Relaxed structures: PbSn4Te5

In PbSn4Te5, every Te atom was replaced by S or Se. Each began in the structure of PbSn4Te5, and the atoms and the lattice relaxed within its symmetry.

PbSn4Te5 (R-3m), relaxed in BLYP (VASP):
{"group": "R-3m", "cell": {"a": 4.687, "c": 57.444}, "sites": [["Pb", "3a", 0, 0, 0], ["Sn", "6c", 0, 0, 0.1997], ["Sn", "6c", 0, 0, 0.4008], ["Te", "3b", 0, 0, 0.5], ["Te", "6c", 0, 0, 0.1006], ["Te", "6c", 0, 0, 0.2987]]}

PbSn4Te5 (R-3m), relaxed in BEEF-vdW (VASP):
{"group": "R-3m", "cell": {"a": 4.607, "c": 56.471}, "sites": [["Pb", "3a", 0, 0, 0], ["Sn", "6c", 0, 0, 0.1997], ["Sn", "6c", 0, 0, 0.401], ["Te", "3b", 0, 0, 0.5], ["Te", "6c", 0, 0, 0.1007], ["Te", "6c", 0, 0, 0.2985]]}

PbSn4Te5 (R-3m), relaxed in HISS (our DFT code):
{"group": "R-3m", "cell": {"a": 4.509, "c": 55.248}, "sites": [["Pb", "3a", 0, 0, 0], ["Sn", "6c", 0, 0, 0.1997], ["Sn", "6c", 0, 0, 0.401], ["Te", "3b", 0, 0, 0.5], ["Te", "6c", 0, 0, 0.1007], ["Te", "6c", 0, 0, 0.2984]]}

PbSn4S5 (R-3m), relaxed in BEEF-vdW (VASP):
{"group": "R-3m", "cell": {"a": 4.199, "c": 51.431}, "sites": [["Pb", "3a", 0, 0, 0], ["S", "3b", 0, 0, 0.5], ["S", "6c", 0, 0, 0.1007], ["S", "6c", 0, 0, 0.2985], ["Sn", "6c", 0, 0, 0.1997], ["Sn", "6c", 0, 0, 0.401]]}

PbSn4Se5 (R-3m), relaxed in BLYP (VASP):
{"group": "R-3m", "cell": {"a": 4.418, "c": 54.125}, "sites": [["Pb", "3a", 0, 0, 0], ["Se", "3b", 0, 0, 0.5], ["Se", "6c", 0, 0, 0.1006], ["Se", "6c", 0, 0, 0.2987], ["Sn", "6c", 0, 0, 0.1997], ["Sn", "6c", 0, 0, 0.4008]]}

PbSn4Se5 (R-3m), relaxed in BEEF-vdW (VASP):
{"group": "R-3m", "cell": {"a": 4.356, "c": 53.376}, "sites": [["Pb", "3a", 0, 0, 0], ["Se", "3b", 0, 0, 0.5], ["Se", "6c", 0, 0, 0.1007], ["Se", "6c", 0, 0, 0.2985], ["Sn", "6c", 0, 0, 0.1997], ["Sn", "6c", 0, 0, 0.401]]}

PbSn4Se5 (R-3m), relaxed in HISS (our DFT code):
{"group": "R-3m", "cell": {"a": 4.263, "c": 52.318}, "sites": [["Pb", "3a", 0, 0, 0], ["Se", "3b", 0, 0, 0.5], ["Se", "6c", 0, 0, 0.1007], ["Se", "6c", 0, 0, 0.2984], ["Sn", "6c", 0, 0, 0.1997], ["Sn", "6c", 0, 0, 0.401]]}
